Relaxed structures: Fm-3m Pt(100) on Im-3m Ir3Ge7(100)

10 cells of Pt(100) on 1 of Ir3Ge7(100), with [021] along [001]; the film is strained by −1.4% and −1.4% in the plane and +2.3% along its normal. The learned potential PET-MAD placed the film on the substrate, for up to three pairs of terminations. DFT then relaxed up to 6 Å on each side of the interface, with the rest of the substrate held and the rest of the film rigid, and the same atoms of each slab alone.

The interface (Ge42Ir18Pt60), relaxed in r2SCAN+rVV10:
120
Lattice="8.6742 0 0 0 8.6742 0 0 0 38.4" pbc="T T F"
Ge 2.939 2.933 7.309
Ge 5.723 2.949 7.321
Ge 2.955 5.711 7.313
Ge 5.745 5.734 7.308
Ir 0.002 8.661 7.792
Ge 8.673 6.282 8.131
Ge 8.67 2.367 8.169
Ge 2.38 8.668 8.153
Ge 6.299 8.667 8.165
Ir 4.339 1.39 8.868
Ir 1.391 4.332 8.863
Ir 7.281 4.333 8.871
Ir 4.335 7.276 8.863
Ge 2.863 2.857 10.199
Ge 5.809 2.861 10.199
Ge 2.865 5.802 10.194
Ge 5.81 5.807 10.197
Ir 8.672 0.003 10.298
Ge 0 4.331 10.941
Ge 4.337 8.667 10.94
Ge 1.423 7.246 11.643
Ge 7.25 7.247 11.646
Ge 1.425 1.42 11.651
Ge 7.246 1.424 11.651
Ir 4.337 4.338 11.72
Ir 2.948 0 13.11
Ir 5.726 0 13.11
Ge 4.337 2.168 13.11
Ir 0 2.948 13.11
Ge 2.168 4.337 13.11
Ge 6.506 4.337 13.11
Ir 0 5.726 13.11
Ge 4.337 6.506 13.11
Ge 1.42 1.434 14.532
Ir 4.352 4.348 14.495
Ge 7.181 1.49 14.578
Ge 1.423 7.247 14.605
Ge 7.288 7.296 14.569
Ge 0.02 4.41 15.3
Ge 4.343 8.649 15.262
Ge 2.953 2.839 15.949
Ge 5.877 5.783 15.974
Ir 8.658 0.086 16.081
Ge 5.744 2.875 16.145
Ge 2.861 5.747 16.076
Ir 4.284 1.325 17.338
Ir 1.459 4.195 17.35
Ir 4.37 7.235 17.337
Ge 8.643 2.124 17.383
Ir 7.323 4.296 17.401
Ge 2.054 8.389 17.488
Ge 6.572 8.475 17.608
Ge 5.514 5.328 18.743
Ge 2.241 2.085 18.838
Ge 0.044 5.968 18.802
Ge 3.243 4.533 18.976
Ir 0.001 8.453 18.952
Ge 5.137 1.788 19.542
Ge 7.813 3.08 19.612
Ge 3.608 7.396 19.66
Pt 7.026 1.07 20.939
Pt 0.936 1.993 20.951
Pt 3.471 2.923 21.002
Pt 5.376 6.342 21.028
Pt 6.063 3.747 21.131
Pt 0.136 4.714 21.078
Pt 2.664 5.548 21.087
Pt 7.871 7.184 21.1
Pt 1.756 8.122 21.099
Pt 4.396 0.308 21.311
Pt 0.055 0.324 23.117
Pt 7.897 2.905 23.115
Pt 1.803 3.79 23.12
Pt 4.393 4.644 23.142
Pt 7.004 5.502 23.143
Pt 2.618 1.213 23.173
Pt 5.283 2.051 23.189
Pt 0.932 6.388 23.17
Pt 3.529 7.238 23.204
Pt 6.181 8.1 23.159
Pt 4.405 0.321 25.159
Pt 7.016 1.19 25.159
Pt 0.924 2.062 25.154
Pt 3.529 2.924 25.161
Pt 6.142 3.79 25.154
Pt 0.059 4.653 25.155
Pt 2.654 5.51 25.167
Pt 5.271 6.38 25.162
Pt 7.866 7.257 25.164
Pt 1.787 8.134 25.171
Pt 0.06 0.32 27.15
Pt 2.663 1.188 27.15
Pt 5.265 2.055 27.15
Pt 7.867 2.922 27.15
Pt 1.795 3.79 27.15
Pt 4.397 4.657 27.15
Pt 7 5.525 27.15
Pt 0.928 6.392 27.15
Pt 3.53 7.26 27.15
Pt 6.132 8.127 27.15
Pt 4.397 0.319 29.154
Pt 6.999 1.187 29.154
Pt 0.927 2.054 29.154
Pt 3.529 2.922 29.154
Pt 6.132 3.789 29.154
Pt 0.06 4.656 29.154
Pt 2.662 5.524 29.154
Pt 5.264 6.391 29.154
Pt 7.866 7.259 29.154
Pt 1.794 8.126 29.154
Pt 0.058 0.321 31.108
Pt 2.66 1.189 31.108
Pt 5.263 2.056 31.108
Pt 7.865 2.923 31.108
Pt 1.793 3.791 31.108
Pt 4.395 4.658 31.108
Pt 6.997 5.526 31.108
Pt 0.926 6.393 31.108
Pt 3.528 7.26 31.108
Pt 6.13 8.128 31.108

The strained slab of Fm-3m Pt(100) alone (Pt60), relaxed in r2SCAN+rVV10:
60
Lattice="8.6742 0 0 0 8.6742 0 0 0 23.04" pbc="T T F"
Pt 4.405 0.327 6.583
Pt 7.008 1.195 6.583
Pt 0.936 2.061 6.583
Pt 3.538 2.929 6.583
Pt 6.14 3.797 6.583
Pt 0.069 4.664 6.583
Pt 2.67 5.531 6.584
Pt 5.273 6.399 6.583
Pt 7.875 7.266 6.584
Pt 1.803 8.133 6.584
Pt 0.069 0.326 8.538
Pt 2.671 1.193 8.538
Pt 5.273 2.061 8.537
Pt 7.875 2.928 8.538
Pt 1.804 3.796 8.538
Pt 4.406 4.663 8.537
Pt 7.008 5.531 8.537
Pt 0.936 6.398 8.538
Pt 3.538 7.265 8.538
Pt 6.14 8.133 8.537
Pt 4.406 0.325 10.528
Pt 7.008 1.192 10.528
Pt 0.936 2.06 10.528
Pt 3.539 2.927 10.528
Pt 6.141 3.795 10.528
Pt 0.069 4.662 10.528
Pt 2.671 5.529 10.528
Pt 5.273 6.397 10.528
Pt 7.876 7.264 10.528
Pt 1.804 8.132 10.528
Pt 0.07 0.324 12.518
Pt 2.672 1.192 12.518
Pt 5.274 2.059 12.518
Pt 7.876 2.927 12.518
Pt 1.804 3.794 12.518
Pt 4.407 4.661 12.518
Pt 7.009 5.529 12.518
Pt 0.937 6.396 12.518
Pt 3.539 7.264 12.518
Pt 6.142 8.131 12.518
Pt 4.406 0.323 14.522
Pt 7.008 1.191 14.522
Pt 0.936 2.058 14.522
Pt 3.539 2.926 14.522
Pt 6.141 3.793 14.522
Pt 0.069 4.66 14.522
Pt 2.671 5.528 14.522
Pt 5.274 6.395 14.522
Pt 7.876 7.263 14.522
Pt 1.804 8.13 14.522
Pt 0.068 0.325 16.476
Pt 2.67 1.192 16.476
Pt 5.272 2.06 16.476
Pt 7.874 2.927 16.476
Pt 1.802 3.795 16.476
Pt 4.405 4.662 16.476
Pt 7.007 5.53 16.476
Pt 0.935 6.397 16.476
Pt 3.537 7.264 16.476
Pt 6.139 8.132 16.476

The interface (Ge42Ir18Pt60), relaxed in r2SCAN+rVV10:
120
Lattice="8.6742 0 0 0 8.6742 0 0 0 38.4" pbc="T T F"
Ge 8.178 4.308 7.015
Ge 1.31 1.341 7.824
Ge 7.232 1.348 7.821
Ge 7.206 7.249 7.828
Ge 1.312 7.273 7.831
Ge 1.755 4.296 8.249
Ir 4.127 4.261 8.294
Ge 4.233 1.896 8.592
Ge 4.233 6.633 8.8
Ge 6.475 4.301 9.07
Ir 8.572 2.919 9.396
Ir 8.575 5.707 9.394
Ir 2.879 8.641 9.392
Ir 5.673 8.643 9.373
Ge 7.151 1.426 10.731
Ge 1.432 1.483 10.704
Ge 1.416 7.154 10.713
Ge 7.171 7.215 10.741
Ir 4.408 4.361 10.799
Ge 0.019 4.317 11.463
Ge 4.291 8.67 11.46
Ge 2.927 2.925 12.127
Ge 2.918 5.751 12.148
Ge 5.767 2.902 12.187
Ge 5.777 5.775 12.2
Ir -0.001 -0.001 12.253
Ge 2.168 0 13.634
Ge 6.506 0 13.634
Ir 4.337 1.389 13.634
Ge 0 2.168 13.634
Ir 1.389 4.337 13.634
Ir 7.285 4.337 13.634
Ge 0 6.506 13.634
Ir 4.337 7.285 13.634
Ir 8.67 0.011 15.023
Ge 2.944 5.735 15.041
Ge 2.916 2.911 15.054
Ge 5.77 2.896 15.087
Ge 5.759 5.762 15.09
Ge 8.657 4.335 15.779
Ge 4.355 8.661 15.886
Ge 1.467 1.445 16.515
Ir 4.34 4.322 16.526
Ge 1.494 7.188 16.451
Ge 7.217 7.248 16.525
Ge 7.185 1.419 16.601
Ir 8.656 2.952 17.935
Ge 2.25 4.322 17.917
Ir 0.025 5.748 17.856
Ir 2.905 8.616 17.901
Ge 6.391 4.208 17.982
Ir 5.748 8.617 18.011
Ge 4.327 1.718 19.104
Ge 4.087 6.752 19.151
Ge 1.561 1.611 19.335
Ir 4.282 4.17 19.276
Ge 6.786 6.696 19.286
Ge 1.19 7.484 19.287
Ge 7.259 1.461 19.544
Ge 0.418 4.738 20.05
Pt 0.344 0.418 21.095
Pt 6.402 8.354 21.143
Pt 5.556 2.363 21.16
Pt 2.999 1.363 21.308
Pt 2.316 3.969 21.327
Pt 8.188 3.016 21.439
Pt 7.345 5.75 21.482
Pt 1.371 6.552 21.502
Pt 3.886 7.479 21.459
Pt 4.817 4.983 21.603
Pt 4.769 0.563 23.372
Pt 7.332 1.363 23.361
Pt 1.29 2.245 23.399
Pt 3.894 3.104 23.434
Pt 8.24 7.527 23.416
Pt 2.147 8.373 23.412
Pt 6.486 3.967 23.485
Pt 0.437 4.842 23.471
Pt 3.047 5.733 23.535
Pt 5.675 6.674 23.503
Pt 0.428 0.549 25.426
Pt 3.022 1.409 25.427
Pt 8.22 3.12 25.434
Pt 1.305 6.63 25.441
Pt 6.512 8.371 25.448
Pt 5.625 2.253 25.45
Pt 2.153 3.993 25.462
Pt 4.782 4.871 25.469
Pt 7.386 5.757 25.457
Pt 3.907 7.511 25.461
Pt 4.769 0.545 27.438
Pt 7.371 1.412 27.438
Pt 1.299 2.28 27.438
Pt 3.901 3.147 27.438
Pt 6.503 4.014 27.438
Pt 0.431 4.882 27.438
Pt 3.034 5.749 27.438
Pt 5.636 6.617 27.438
Pt 8.238 7.484 27.438
Pt 2.166 8.351 27.438
Pt 0.431 0.544 29.442
Pt 3.033 1.411 29.442
Pt 5.635 2.279 29.442
Pt 8.238 3.146 29.442
Pt 2.166 4.013 29.442
Pt 4.768 4.881 29.442
Pt 7.37 5.748 29.442
Pt 1.298 6.616 29.442
Pt 3.901 7.483 29.442
Pt 6.503 8.351 29.442
Pt 4.766 0.545 31.396
Pt 7.369 1.413 31.396
Pt 1.297 2.28 31.396
Pt 3.899 3.148 31.396
Pt 6.501 4.015 31.396
Pt 0.429 4.883 31.396
Pt 3.032 5.75 31.396
Pt 5.634 6.617 31.396
Pt 8.236 7.485 31.396
Pt 2.164 8.352 31.396

The interface (Ge42Ir18Pt60), relaxed in r2SCAN+rVV10:
120
Lattice="8.6742 0 0 0 8.6742 0 0 0 38.4" pbc="T T F"
Ge 8.635 4.316 7.074
Ge 4.321 8.561 7.077
Ge 1.362 1.344 7.941
Ge 7.319 1.335 7.937
Ge 1.352 7.304 7.936
Ge 7.302 7.295 7.928
Ir 4.323 4.291 8.532
Ge 4.329 1.902 8.63
Ge 1.932 4.307 8.687
Ge 6.712 4.306 8.76
Ge 4.326 6.678 8.82
Ir 8.666 2.916 9.519
Ir 8.668 5.731 9.51
Ir 2.929 8.653 9.522
Ir 5.739 8.653 9.512
Ge 1.481 1.468 10.86
Ge 7.188 1.46 10.859
Ge 1.467 7.183 10.86
Ge 7.198 7.185 10.863
Ir 4.34 4.349 11.008
Ge 0.002 4.324 11.592
Ge 4.334 8.672 11.594
Ge 2.909 2.906 12.325
Ge 5.765 2.904 12.327
Ge 2.901 5.768 12.335
Ge 5.771 5.767 12.338
Ir 0 8.673 12.4
Ge 2.168 0 13.777
Ge 6.506 0 13.777
Ir 4.337 1.389 13.777
Ge 0 2.168 13.777
Ir 1.389 4.337 13.777
Ir 7.285 4.337 13.777
Ge 0 6.506 13.777
Ir 4.337 7.285 13.777
Ir 0.001 0.007 15.183
Ge 2.936 2.931 15.218
Ge 5.762 2.907 15.195
Ge 2.958 5.72 15.2
Ge 5.751 5.755 15.203
Ge 0.009 4.322 15.955
Ge 4.315 8.66 16
Ir 4.378 4.322 16.643
Ge 1.465 7.157 16.622
Ge 7.171 7.254 16.621
Ge 7.15 1.435 16.701
Ge 1.441 1.484 16.664
Ir 8.591 5.763 18.03
Ir 8.569 2.962 18.113
Ir 2.872 8.618 18.063
Ir 5.695 8.628 18.092
Ge 6.454 4.273 18.153
Ge 1.859 4.419 18.819
Ge 4.314 1.795 19.06
Ge 4.109 6.707 19.085
Ir 4.249 4.197 19.248
Ge 6.79 6.81 19.349
Ge 1.515 1.633 19.392
Ge 1.112 7.478 19.359
Ge 7.204 1.44 19.58
Pt 8.29 3.23 21.043
Pt 0.316 0.491 21.131
Pt 5.59 2.504 21.135
Pt 2.221 4.093 21.216
Pt 6.35 8.421 21.185
Pt 3.027 1.476 21.273
Pt 3.815 7.568 21.34
Pt 7.413 5.744 21.379
Pt 4.817 5.107 21.539
Pt 1.31 6.588 21.521
Pt 7.336 1.497 23.236
Pt 4.758 0.65 23.324
Pt 1.251 2.333 23.27
Pt 3.878 3.2 23.353
Pt 6.502 4.051 23.37
Pt 0.416 4.866 23.359
Pt 5.646 6.76 23.426
Pt 8.213 7.592 23.364
Pt 2.139 8.466 23.369
Pt 3.025 5.808 23.456
Pt 0.41 0.634 25.341
Pt 3.009 1.495 25.345
Pt 8.213 3.198 25.345
Pt 5.621 2.343 25.356
Pt 2.137 4.07 25.372
Pt 4.766 4.945 25.375
Pt 7.369 5.82 25.365
Pt 1.278 6.697 25.362
Pt 3.895 7.583 25.385
Pt 6.506 8.461 25.364
Pt 4.754 0.62 27.352
Pt 7.356 1.487 27.352
Pt 1.284 2.355 27.352
Pt 3.887 3.222 27.352
Pt 6.489 4.09 27.352
Pt 0.417 4.957 27.352
Pt 3.019 5.824 27.352
Pt 5.622 6.692 27.352
Pt 8.224 7.559 27.352
Pt 2.152 8.427 27.352
Pt 0.416 0.619 29.356
Pt 3.019 1.486 29.356
Pt 5.621 2.354 29.356
Pt 8.223 3.221 29.356
Pt 2.151 4.089 29.356
Pt 4.754 4.956 29.356
Pt 7.356 5.824 29.356
Pt 1.284 6.691 29.356
Pt 3.886 7.558 29.356
Pt 6.488 8.426 29.356
Pt 4.752 0.621 31.311
Pt 7.354 1.488 31.311
Pt 1.282 2.356 31.311
Pt 3.885 3.223 31.311
Pt 6.487 4.09 31.311
Pt 0.415 4.958 31.311
Pt 3.017 5.825 31.311
Pt 5.62 6.693 31.311
Pt 8.222 7.56 31.311
Pt 2.15 8.428 31.311
